Relaxed structures from a DFT study of these cases:
- the reaction Zr* + F* + HCOOH(g) → Zr(HCOO)* + HF(g) at a top Zr atom (originally bonded to already come out onto the surface, 6.4 Å from its site, and has 6 F) on fluorinated monoclinic ZrO2(-111), with 18.0 F per nm²
- the reaction Zr(HCOO)* + 3 F* → Zr vacancy + ZrF3(HCOO)(g) at a top Zr atom (originally bonded to already come out onto the surface, 6.4 Å from its site, and has 6 F) on fluorinated monoclinic ZrO2(-111), with 18.0 F per nm²
- the reaction Zr* + 4 F* → Zr vacancy + ZrF4(g) at a top Zr atom (originally bonded to already come out onto the surface, 6.4 Å from its site, and has 6 F) on fluorinated monoclinic ZrO2(-111), with 18.0 F per nm²
- the reaction Zr* + 4 F* + HCOOH(g) → Zr vacancy + ZrF3(HCOO)(g) + HF(g) at a top Zr atom (originally bonded to already come out onto the surface, 6.4 Å from its site, and has 6 F) on fluorinated monoclinic ZrO2(-111), with 18.0 F per nm²
- a top Zr atom (originally bonded to already come out onto the surface, 6.4 Å from its site, and has 6 F) carrying 1 HCOO (the surface has 1 F fewer) on fluorinated monoclinic ZrO2(-111), with 18.0 F per nm²

They can include metastable forms and reference structures, such as a clean host or a free molecule. Learned potentials proposed many of the starting structures, and made any amorphous part.

A slab (CF47HO50Zr36), relaxed in r2SCAN+rVV10 with the first 48 atoms held:
135
Lattice="11.9703 0 0 -4.9808 11.1149 0 0 0 30" pbc="T T F"
F 9.416 1.998 6.005
F 3.769 5.708 6.004
F -1.879 9.416 6
F 6.556 1.361 6.582
F 0.907 5.067 6.582
F 7.224 8.771 6.582
F 2.499 2.951 6.812
F 8.819 6.657 6.812
F 3.168 10.36 6.813
F -0.054 2.424 6.918
F 6.268 6.127 6.92
F 0.618 9.832 6.919
F 1.662 0.015 7.116
F 7.983 3.722 7.116
F 2.332 7.427 7.116
F 10.669 0.321 7.457
F 5.018 4.027 7.457
F -0.633 7.733 7.457
Zr 9.733 2.516 7.792
Zr 4.082 6.221 7.793
Zr -1.568 9.925 7.79
O 4.276 0.652 7.855
O -1.375 4.358 7.854
O 4.945 8.062 7.856
Zr 6.382 0.217 8.083
Zr 0.73 3.923 8.081
Zr 7.05 7.628 8.082
Zr 3.832 2.529 8.253
Zr -1.818 6.235 8.253
Zr 4.502 9.94 8.254
F 8.421 0.907 8.529
F 2.77 4.612 8.528
F -2.88 8.319 8.529
Zr 0.496 0.382 8.725
Zr 6.815 4.087 8.724
Zr 1.165 7.793 8.724
F 1.828 2.098 8.913
F 8.149 5.802 8.914
F 2.499 9.507 8.915
O 5.924 2.207 8.965
O 0.273 5.912 8.964
O 6.593 9.617 8.966
O -0.662 2.122 9.224
O 5.658 5.827 9.225
O 0.008 9.533 9.225
O 8.57 3.279 9.473
O 2.92 6.984 9.473
O -2.73 10.69 9.473
O 3.853 2.976 10.182
O -1.805 6.674 10.199
O 4.514 10.385 10.24
O 6.646 0.187 10.518
O 1.024 3.922 10.504
O 7.339 7.665 10.574
O 0.242 0.296 10.847
O 6.542 4.028 10.807
O 0.902 7.71 10.836
Zr 5.578 1.999 11.103
Zr -0.085 5.711 11.115
Zr 6.19 9.467 11.206
O 4.245 0.448 11.299
Zr -0.287 2.356 11.337
O -1.378 4.147 11.257
O 4.915 7.885 11.304
Zr 0.398 9.767 11.325
Zr 8.583 3.52 11.448
Zr 6.067 6.083 11.39
Zr 2.966 7.241 11.54
Zr -2.683 10.947 11.536
O 9.747 1.735 11.553
O 4.117 5.439 11.623
O -1.577 9.143 11.591
Zr 2.794 3.882 11.729
Zr -2.872 7.571 11.776
Zr 8.436 0.201 11.85
O 1.779 1.911 12.091
O 8.129 5.574 12.092
O 2.45 9.308 12.094
O 7.36 1.986 12.163
O 1.692 5.646 12.319
O -3.969 9.414 12.429
O 4.455 2.868 12.633
O -1.163 6.584 12.664
O 5.177 10.409 12.81
O 6.195 6.589 13.423
O 0.436 10.138 13.424
O -0.283 2.526 13.459
F 9.265 3.811 13.456
O 3.336 7.412 13.645
O 2.671 0.067 13.706
F 6.431 4.062 13.713
O 2.482 3.701 13.925
O -3.198 7.419 13.941
F 0.862 7.5 13.916
O 2.989 11.094 14.057
Zr 1.533 1.874 14.161
Zr 7.902 5.507 14.227
Zr 2.22 9.161 14.174
F 5.788 1.483 14.292
F 0.073 4.915 14.337
F 0.248 0.125 14.451
Zr 4.612 3.404 14.537
Zr -1.124 6.955 14.629
F 6.355 8.902 14.659
Zr -3.492 9.406 14.724
Zr 2.047 5.711 14.79
O -1.451 8.935 14.933
Zr 5.082 10.874 14.876
O 4.164 5.286 14.977
Zr -0.604 10.791 15.031
O 9.549 1.699 15.056
Zr -1.41 3.44 15.119
Zr 5.005 7.145 15.078
O -2.223 5.402 15.281
F 4.037 9.133 15.313
F 3.478 1.833 15.381
F 8.075 3.61 15.45
Zr 7.463 1.596 15.726
F 0.403 2.539 15.82
F 6.741 5.967 15.789
F 0.969 9.424 15.764
F 2.738 7.231 15.958
F 0.274 6.586 16.055
F -2.513 10.798 16.105
F 5.836 3.046 16.164
F 1.973 4.605 16.344
F -3.756 8.47 16.362
F 8.323 0.004 16.529
F 5.687 0.557 16.47
F 6.013 10.751 16.549
F 5.221 7.538 16.922
O 10.175 3.321 17.2
O 8.212 2.302 17.603
C 9.248 2.917 17.956
H 9.363 3.123 19.025

A slab (CF47HO50Zr36), relaxed in r2SCAN+rVV10 with the first 48 atoms held:
135
Lattice="11.9703 0 0 -4.9808 11.1149 0 0 0 30" pbc="T T F"
F 9.416 1.998 6.005
F 3.769 5.708 6.004
F -1.879 9.416 6
F 6.556 1.361 6.582
F 0.907 5.067 6.582
F 7.224 8.771 6.582
F 2.499 2.951 6.812
F 8.819 6.657 6.812
F 3.168 10.36 6.813
F -0.054 2.424 6.918
F 6.268 6.127 6.92
F 0.618 9.832 6.919
F 1.662 0.015 7.116
F 7.983 3.722 7.116
F 2.332 7.427 7.116
F 10.669 0.321 7.457
F 5.018 4.027 7.457
F -0.633 7.733 7.457
Zr 9.733 2.516 7.792
Zr 4.082 6.221 7.793
Zr -1.568 9.925 7.79
O 4.276 0.652 7.855
O -1.375 4.358 7.854
O 4.945 8.062 7.856
Zr 6.382 0.217 8.083
Zr 0.73 3.923 8.081
Zr 7.05 7.628 8.082
Zr 3.832 2.529 8.253
Zr -1.818 6.235 8.253
Zr 4.502 9.94 8.254
F 8.421 0.907 8.529
F 2.77 4.612 8.528
F -2.88 8.319 8.529
Zr 0.496 0.382 8.725
Zr 6.815 4.087 8.724
Zr 1.165 7.793 8.724
F 1.828 2.098 8.913
F 8.149 5.802 8.914
F 2.499 9.507 8.915
O 5.924 2.207 8.965
O 0.273 5.912 8.964
O 6.593 9.617 8.966
O -0.662 2.122 9.224
O 5.658 5.827 9.225
O 0.008 9.533 9.225
O 8.57 3.279 9.473
O 2.92 6.984 9.473
O -2.73 10.69 9.473
O 3.838 2.976 10.225
O -1.81 6.645 10.197
O 4.524 10.398 10.196
O 6.637 0.245 10.507
O 1.001 3.879 10.532
O 7.362 7.628 10.55
O 0.242 0.308 10.848
O 6.554 4.011 10.825
O 0.896 7.718 10.825
Zr 5.542 2.028 11.145
Zr -0.068 5.72 11.128
Zr 6.205 9.427 11.147
O 4.937 7.857 11.242
O 4.245 0.47 11.348
Zr 0.393 9.768 11.317
Zr -0.268 2.366 11.37
O -1.398 4.151 11.356
Zr 6.07 6.069 11.364
Zr 8.604 3.516 11.452
Zr 2.965 7.229 11.546
O -1.592 9.144 11.542
Zr -2.696 10.944 11.531
O 9.742 1.735 11.577
O 4.128 5.436 11.621
Zr 8.424 0.176 11.759
Zr 2.785 3.901 11.826
Zr -2.833 7.558 11.766
O 2.441 9.338 12.014
O 8.166 5.536 12.123
O 1.783 1.897 12.16
O 1.711 5.656 12.204
O 7.333 1.981 12.311
O -3.997 9.372 12.378
O 4.494 2.948 12.75
O -1.08 6.645 12.668
O 5.113 10.323 12.689
O 6.182 6.471 13.41
O 0.409 9.979 13.392
O -0.237 2.725 13.499
F 8.996 3.581 13.595
O 3.481 7.647 13.607
O -2.345 11.054 13.651
O -3.192 7.445 13.92
O 8.04 0.028 13.952
F 0.07 0.157 14.001
F 6.588 3.84 14.033
O 2.424 3.651 14.109
F 0.921 7.493 14.119
Zr 2.191 9.168 14.119
Zr 1.527 1.725 14.238
Zr 7.934 5.561 14.232
F 5.676 1.256 14.358
F 6.232 8.865 14.498
Zr -3.622 9.446 14.646
Zr 4.566 3.359 14.716
F 0.299 5.017 14.742
Zr -1.075 7.078 14.676
Zr 5.074 10.811 14.697
Zr 7.617 1.933 14.934
O 4.167 5.284 14.938
O 9.728 1.658 15.047
O -2.13 5.394 15.028
Zr 4.942 7.149 14.993
Zr -1.309 3.476 15.125
O -1.617 9.002 15.111
Zr -0.66 10.751 15.056
F 3.454 1.668 15.251
F 3.885 9.276 15.483
Zr 2.137 5.122 15.676
F 1.693 0.068 15.826
F 6.773 5.992 15.784
F 1.109 9.701 15.765
F 0.507 2.524 15.867
F 8.424 3.594 15.892
F 2.647 6.986 16.031
F 5.958 2.851 16.126
F 8.016 8.533 16.286
F 6.066 10.677 16.336
F -0.154 6.891 16.396
F 7.582 0.814 16.452
F 3.258 3.711 16.564
F 4.417 0.042 16.908
F 5.097 7.488 16.858
O -1.017 4.061 17.163
O 1.088 4.768 17.447
C -0.071 4.494 17.862
H -0.26 4.644 18.929

A slab (CF47HO50Zr36), relaxed in r2SCAN+rVV10 with the first 48 atoms held:
135
Lattice="11.9703 0 0 -4.9808 11.1149 0 0 0 30" pbc="T T F"
F 9.416 1.998 6.005
F 3.769 5.708 6.004
F -1.879 9.416 6
F 6.556 1.361 6.582
F 0.907 5.067 6.582
F 7.224 8.771 6.582
F 2.499 2.951 6.812
F 8.819 6.657 6.812
F 3.168 10.36 6.813
F -0.054 2.424 6.918
F 6.268 6.127 6.92
F 0.618 9.832 6.919
F 1.662 0.015 7.116
F 7.983 3.722 7.116
F 2.332 7.427 7.116
F 10.669 0.321 7.457
F 5.018 4.027 7.457
F -0.633 7.733 7.457
Zr 9.733 2.516 7.792
Zr 4.082 6.221 7.793
Zr -1.568 9.925 7.79
O 4.276 0.652 7.855
O -1.375 4.358 7.854
O 4.945 8.062 7.856
Zr 6.382 0.217 8.083
Zr 0.73 3.923 8.081
Zr 7.05 7.628 8.082
Zr 3.832 2.529 8.253
Zr -1.818 6.235 8.253
Zr 4.502 9.94 8.254
F 8.421 0.907 8.529
F 2.77 4.612 8.528
F -2.88 8.319 8.529
Zr 0.496 0.382 8.725
Zr 6.815 4.087 8.724
Zr 1.165 7.793 8.724
F 1.828 2.098 8.913
F 8.149 5.802 8.914
F 2.499 9.507 8.915
O 5.924 2.207 8.965
O 0.273 5.912 8.964
O 6.593 9.617 8.966
O -0.662 2.122 9.224
O 5.658 5.827 9.225
O 0.008 9.533 9.225
O 8.57 3.279 9.473
O 2.92 6.984 9.473
O -2.73 10.69 9.473
O 3.836 2.948 10.215
O -1.81 6.632 10.209
O 4.53 10.399 10.186
O 6.661 0.252 10.539
O 7.328 7.635 10.527
O 1.012 3.927 10.557
O 0.229 0.305 10.824
O 6.546 4.004 10.822
O 0.892 7.697 10.846
Zr 6.222 9.429 11.127
Zr 5.539 2.039 11.161
Zr -0.092 5.731 11.16
O 4.251 0.452 11.306
Zr -0.265 2.354 11.295
Zr 6.024 6.077 11.347
O 4.904 7.878 11.268
O -1.391 4.155 11.362
Zr 0.387 9.777 11.35
Zr 8.608 3.556 11.488
Zr 2.957 7.253 11.538
Zr -2.686 10.95 11.536
O 9.75 1.759 11.588
O 4.066 5.438 11.588
O -1.582 9.136 11.558
Zr 8.436 0.174 11.741
Zr 2.81 3.84 11.835
Zr -2.868 7.57 11.77
O 2.455 9.326 12.026
O 1.764 1.866 12.122
O 8.068 5.583 12.087
O -3.99 9.384 12.345
O 7.359 2.011 12.365
O 1.671 5.675 12.391
O 4.524 2.91 12.713
O -1.152 6.643 12.701
O 5.166 10.331 12.658
F -0.162 2.672 13.39
O 6.022 6.476 13.405
O 0.433 10.043 13.419
F 8.914 3.791 13.651
O 3.251 7.498 13.661
O -2.279 11.1 13.655
O 8.083 0.021 13.865
O -3.248 7.442 13.886
O 2.416 3.682 13.959
Zr 7.622 5.529 14.188
Zr 2.17 9.256 14.152
O 0.189 0.107 14.292
Zr 1.516 1.662 14.251
O 6.567 3.79 14.41
F 0.783 7.528 14.398
F -0.02 5.204 14.519
F 5.645 1.321 14.598
F 6.211 8.848 14.625
Zr -3.583 9.453 14.633
Zr 5.202 10.881 14.616
Zr 7.727 2.048 14.666
Zr 2.036 5.687 14.657
Zr -1.294 6.944 14.71
O 9.786 1.713 14.794
Zr 4.566 3.419 14.78
O 4.104 5.343 14.979
O -1.513 8.914 15.057
Zr 4.839 7.22 15.239
Zr -0.703 10.784 15.21
F 3.322 1.787 15.353
F 3.961 9.347 15.418
F 9.292 5.618 15.459
F 6.636 6.214 15.832
F 1.126 9.773 15.81
F 0.428 2.3 15.953
F 2.732 7.212 15.979
F -2.843 10.928 15.972
F 7.625 0.979 16.271
F 8.592 3.296 16.255
F 1.786 4.794 16.348
F 8.026 8.602 16.306
F 10.691 0.304 16.618
F 5.149 3.135 16.581
Zr 10.423 2.434 16.681
O -0.557 6.534 16.716
F 4.502 0.114 17.028
O -0.919 4.363 17.091
F 5.056 7.679 17.057
C -0.467 5.497 17.416
H 0.025 5.587 18.39
F 9.99 2.062 18.466

A slab (CF47HO50Zr36), relaxed in r2SCAN+rVV10 with the first 48 atoms held:
135
Lattice="11.9703 0 0 -4.9808 11.1149 0 0 0 30" pbc="T T F"
F 9.416 1.998 6.005
F 3.769 5.708 6.004
F -1.879 9.416 6
F 6.556 1.361 6.582
F 0.907 5.067 6.582
F 7.224 8.771 6.582
F 2.499 2.951 6.812
F 8.819 6.657 6.812
F 3.168 10.36 6.813
F -0.054 2.424 6.918
F 6.268 6.127 6.92
F 0.618 9.832 6.919
F 1.662 0.015 7.116
F 7.983 3.722 7.116
F 2.332 7.427 7.116
F 10.669 0.321 7.457
F 5.018 4.027 7.457
F -0.633 7.733 7.457
Zr 9.733 2.516 7.792
Zr 4.082 6.221 7.793
Zr -1.568 9.925 7.79
O 4.276 0.652 7.855
O -1.375 4.358 7.854
O 4.945 8.062 7.856
Zr 6.382 0.217 8.083
Zr 0.73 3.923 8.081
Zr 7.05 7.628 8.082
Zr 3.832 2.529 8.253
Zr -1.818 6.235 8.253
Zr 4.502 9.94 8.254
F 8.421 0.907 8.529
F 2.77 4.612 8.528
F -2.88 8.319 8.529
Zr 0.496 0.382 8.725
Zr 6.815 4.087 8.724
Zr 1.165 7.793 8.724
F 1.828 2.098 8.913
F 8.149 5.802 8.914
F 2.499 9.507 8.915
O 5.924 2.207 8.965
O 0.273 5.912 8.964
O 6.593 9.617 8.966
O -0.662 2.122 9.224
O 5.658 5.827 9.225
O 0.008 9.533 9.225
O 8.57 3.279 9.473
O 2.92 6.984 9.473
O -2.73 10.69 9.473
O 3.835 2.944 10.21
O -1.808 6.636 10.209
O 4.531 10.402 10.186
O 6.658 0.241 10.526
O 1.009 3.925 10.548
O 7.324 7.645 10.527
O 0.229 0.306 10.824
O 6.543 4.005 10.821
O 0.894 7.695 10.843
Zr 5.558 2.025 11.137
Zr 6.214 9.434 11.129
Zr -0.1 5.73 11.16
O 4.26 0.452 11.323
Zr -0.271 2.351 11.303
Zr 6.024 6.079 11.347
O 4.899 7.877 11.266
Zr 0.386 9.767 11.343
O -1.39 4.154 11.365
Zr 8.6 3.552 11.505
Zr 2.957 7.246 11.535
O -1.59 9.141 11.538
Zr -2.687 10.957 11.533
O 9.756 1.757 11.591
O 4.066 5.432 11.595
Zr 8.434 0.182 11.749
Zr 2.783 3.843 11.811
Zr -2.87 7.581 11.764
O 2.467 9.32 12.024
O 1.764 1.868 12.128
O 8.078 5.6 12.062
O 7.36 1.997 12.332
O -3.991 9.396 12.347
O 1.664 5.67 12.387
O 4.507 2.914 12.685
O -1.14 6.659 12.706
O 5.157 10.336 12.665
F -0.155 2.667 13.405
O 6.037 6.512 13.401
O 0.405 9.933 13.409
F 8.951 3.815 13.643
O 3.249 7.461 13.671
O -2.269 11.107 13.656
O 8.058 0.022 13.868
O 2.428 3.678 13.945
O -3.238 7.459 13.882
Zr 2.175 9.241 14.134
O 6.572 3.829 14.152
Zr 7.655 5.536 14.158
O 0.174 0.127 14.281
Zr 1.526 1.66 14.276
F 5.633 1.199 14.365
F -0.007 5.204 14.528
F 0.809 7.507 14.474
F 6.214 8.863 14.622
Zr -3.599 9.47 14.63
Zr 5.175 10.899 14.619
Zr 4.629 3.396 14.653
Zr 2.056 5.658 14.67
Zr -1.281 6.955 14.711
O 9.716 1.725 14.807
Zr 7.62 2.041 14.765
O 4.147 5.282 15.016
O -1.532 8.922 15.09
Zr 4.866 7.197 15.223
Zr -0.697 10.77 15.185
F 3.391 1.831 15.371
F 3.963 9.329 15.4
F 9.307 5.627 15.453
F 6.643 6.144 15.822
F 1.14 9.79 15.793
F -2.869 11.003 15.943
F 0.414 2.312 15.958
F 2.803 7.145 16.011
F 5.795 2.782 16.186
F 7.675 0.876 16.305
F 8.531 3.314 16.254
F 8.016 8.64 16.313
F 1.787 4.767 16.359
F 10.701 0.324 16.608
Zr 10.395 2.445 16.659
O -0.564 6.536 16.729
F 4.502 0.117 17.003
F 5.138 7.706 17.023
O -0.944 4.366 17.092
C -0.489 5.497 17.425
F 9.921 2.072 18.434
H -0.005 5.579 18.404

A slab (CF47HO50Zr36), relaxed in r2SCAN+rVV10 with the first 48 atoms held:
135
Lattice="11.9703 0 0 -4.9808 11.1149 0 0 0 30" pbc="T T F"
F 9.416 1.998 6.005
F 3.769 5.708 6.004
F -1.879 9.416 6
F 6.556 1.361 6.582
F 0.907 5.067 6.582
F 7.224 8.771 6.582
F 2.499 2.951 6.812
F 8.819 6.657 6.812
F 3.168 10.36 6.813
F -0.054 2.424 6.918
F 6.268 6.127 6.92
F 0.618 9.832 6.919
F 1.662 0.015 7.116
F 7.983 3.722 7.116
F 2.332 7.427 7.116
F 10.669 0.321 7.457
F 5.018 4.027 7.457
F -0.633 7.733 7.457
Zr 9.733 2.516 7.792
Zr 4.082 6.221 7.793
Zr -1.568 9.925 7.79
O 4.276 0.652 7.855
O -1.375 4.358 7.854
O 4.945 8.062 7.856
Zr 6.382 0.217 8.083
Zr 0.73 3.923 8.081
Zr 7.05 7.628 8.082
Zr 3.832 2.529 8.253
Zr -1.818 6.235 8.253
Zr 4.502 9.94 8.254
F 8.421 0.907 8.529
F 2.77 4.612 8.528
F -2.88 8.319 8.529
Zr 0.496 0.382 8.725
Zr 6.815 4.087 8.724
Zr 1.165 7.793 8.724
F 1.828 2.098 8.913
F 8.149 5.802 8.914
F 2.499 9.507 8.915
O 5.924 2.207 8.965
O 0.273 5.912 8.964
O 6.593 9.617 8.966
O -0.662 2.122 9.224
O 5.658 5.827 9.225
O 0.008 9.533 9.225
O 8.57 3.279 9.473
O 2.92 6.984 9.473
O -2.73 10.69 9.473
O 3.828 2.957 10.224
O -1.811 6.622 10.204
O 4.531 10.408 10.183
O 6.65 0.271 10.531
O 7.343 7.62 10.527
O 1.007 3.917 10.561
O 0.228 0.305 10.825
O 6.555 4.005 10.818
O 0.888 7.699 10.842
Zr 6.222 9.42 11.126
Zr 5.508 2.055 11.163
Zr -0.063 5.729 11.155
O 4.927 7.868 11.225
O 4.243 0.462 11.315
Zr -0.261 2.35 11.301
Zr 6.027 6.064 11.34
O -1.382 4.147 11.388
Zr 0.384 9.781 11.351
Zr 8.625 3.556 11.472
Zr 2.962 7.247 11.55
Zr -2.694 10.948 11.534
O 9.734 1.754 11.601
O 4.083 5.44 11.571
O -1.585 9.137 11.558
Zr 8.422 0.158 11.718
Zr -2.868 7.569 11.76
Zr 2.798 3.874 11.879
O 2.434 9.348 11.999
O 1.762 1.875 12.128
O 8.09 5.549 12.121
O -3.994 9.377 12.338
O 7.347 2.024 12.367
O 1.704 5.675 12.352
O 4.531 2.961 12.743
O -1.174 6.639 12.667
O 5.151 10.334 12.651
F -0.26 2.493 13.41
O 6.022 6.4 13.411
O 0.453 10.079 13.419
O 3.463 7.676 13.567
O -2.276 11.077 13.644
F 8.926 3.686 13.711
O 8.076 0.039 13.889
O -3.251 7.433 13.884
O 2.335 3.658 14.006
F 0.841 7.514 14.022
Zr 2.193 9.202 14.143
Zr 1.525 1.638 14.244
Zr 7.662 5.546 14.211
O 0.204 0.065 14.299
F -0.078 5.029 14.302
Zr 7.759 2.028 14.544
F 5.679 1.333 14.58
O 6.615 3.787 14.568
Zr -1.213 6.927 14.648
F 6.211 8.823 14.604
Zr -3.567 9.427 14.643
Zr 5.222 10.859 14.61
Zr 4.56 3.461 14.823
O 3.959 5.363 14.975
Zr 1.802 5.556 14.965
O -1.474 8.886 15.035
Zr 4.807 7.201 15.149
O 9.656 1.603 15.199
Zr -0.675 10.772 15.165
F 3.37 1.763 15.297
F 9.392 5.603 15.451
F 3.955 9.39 15.454
F 6.65 6.255 15.817
F 2.591 7.319 15.808
F 1.17 9.772 15.806
F 0.472 2.186 15.982
F -2.784 10.897 15.974
F 0.125 6.558 16.143
F 8.04 8.59 16.316
O 7.275 1.684 16.548
F 1.804 4.517 16.535
F 5.888 10.97 16.63
F 4.919 3.279 16.686
F 4.606 0.17 16.973
F 4.883 7.552 17.01
F 10.123 3.702 17.11
Zr 10.738 1.909 17.177
C 7.678 1.339 17.693
O 8.88 1.315 18.044
H 6.912 1.041 18.416
F -0.26 1.786 18.786

A slab (CF47HO50Zr36), relaxed in r2SCAN+rVV10 with the first 48 atoms held:
135
Lattice="11.9703 0 0 -4.9808 11.1149 0 0 0 30" pbc="T T F"
F 9.416 1.998 6.005
F 3.769 5.708 6.004
F -1.879 9.416 6
F 6.556 1.361 6.582
F 0.907 5.067 6.582
F 7.224 8.771 6.582
F 2.499 2.951 6.812
F 8.819 6.657 6.812
F 3.168 10.36 6.813
F -0.054 2.424 6.918
F 6.268 6.127 6.92
F 0.618 9.832 6.919
F 1.662 0.015 7.116
F 7.983 3.722 7.116
F 2.332 7.427 7.116
F 10.669 0.321 7.457
F 5.018 4.027 7.457
F -0.633 7.733 7.457
Zr 9.733 2.516 7.792
Zr 4.082 6.221 7.793
Zr -1.568 9.925 7.79
O 4.276 0.652 7.855
O -1.375 4.358 7.854
O 4.945 8.062 7.856
Zr 6.382 0.217 8.083
Zr 0.73 3.923 8.081
Zr 7.05 7.628 8.082
Zr 3.832 2.529 8.253
Zr -1.818 6.235 8.253
Zr 4.502 9.94 8.254
F 8.421 0.907 8.529
F 2.77 4.612 8.528
F -2.88 8.319 8.529
Zr 0.496 0.382 8.725
Zr 6.815 4.087 8.724
Zr 1.165 7.793 8.724
F 1.828 2.098 8.913
F 8.149 5.802 8.914
F 2.499 9.507 8.915
O 5.924 2.207 8.965
O 0.273 5.912 8.964
O 6.593 9.617 8.966
O -0.662 2.122 9.224
O 5.658 5.827 9.225
O 0.008 9.533 9.225
O 8.57 3.279 9.473
O 2.92 6.984 9.473
O -2.73 10.69 9.473
O 3.837 2.952 10.202
O -1.814 6.668 10.199
O 4.53 10.398 10.213
O 6.664 0.233 10.512
O 0.979 3.877 10.496
O 7.346 7.666 10.542
O 0.236 0.302 10.837
O 6.554 3.999 10.832
O 0.88 7.734 10.831
Zr 5.566 2.01 11.087
Zr -0.091 5.715 11.119
Zr 6.206 9.432 11.157
O 4.246 0.467 11.304
Zr -0.283 2.343 11.288
O -1.399 4.142 11.337
Zr 6.031 6.07 11.321
O 4.933 7.864 11.262
Zr 0.391 9.779 11.356
Zr 2.939 7.225 11.535
Zr -2.679 10.964 11.54
O 9.735 1.74 11.628
Zr 8.612 3.564 11.554
O 4.091 5.421 11.552
O -1.57 9.151 11.604
Zr 8.442 0.154 11.789
Zr 2.759 3.903 11.783
Zr -2.869 7.575 11.777
O 2.446 9.334 12.048
O 1.787 1.891 12.132
O 8.07 5.63 12.075
O 1.681 5.667 12.141
O 7.297 1.951 12.344
O -3.973 9.4 12.394
O 4.55 2.935 12.668
O -1.186 6.591 12.679
O 5.147 10.305 12.736
F -0.187 2.674 13.372
O 5.95 6.254 13.428
O 0.492 10.186 13.438
O 3.439 7.522 13.561
O 8.778 3.727 13.673
O -2.279 11.077 13.695
O 2.484 3.751 13.935
O -3.234 7.435 13.923
O 8.131 0.048 14.005
F 0.801 7.639 14.024
Zr 2.221 9.18 14.136
O 0.204 0.182 14.25
Zr 1.492 1.736 14.232
Zr 7.764 5.469 14.188
F 0.125 5.102 14.324
F 6.323 8.727 14.493
Zr 7.828 2.147 14.56
Zr 4.584 3.336 14.567
O 6.497 3.822 14.603
Zr -1.118 6.903 14.642
Zr -3.57 9.461 14.611
Zr 5.261 10.787 14.742
F 5.73 1.409 14.775
F 9.914 1.678 14.824
Zr 4.79 6.981 15.007
O -1.496 8.863 15.066
Zr -0.661 10.721 15.162
F 4.025 9.12 15.306
F 3.392 1.8 15.363
O 4.03 5.126 15.356
Zr 1.813 5.146 15.539
F -2.478 5.596 15.486
F 0.984 2.97 15.77
F 6.709 6.192 15.796
F 1.173 9.68 15.811
F 2.627 7.059 15.862
F -2.797 10.804 16.026
F 0.159 6.438 16.248
F 7.782 2.411 16.446
F 6.542 10.288 16.35
F 8.088 8.405 16.493
O 9.15 0.051 16.682
F 5.225 7.755 16.893
F 4.634 0.17 16.956
F 2.055 4.66 17.33
C 4.166 10.816 17.878
Zr 6.702 8.9 17.993
O 4.97 10.004 18.437
H 8.374 0.131 18.526
F -4.119 10.079 18.919
F 6.808 7.398 19.139
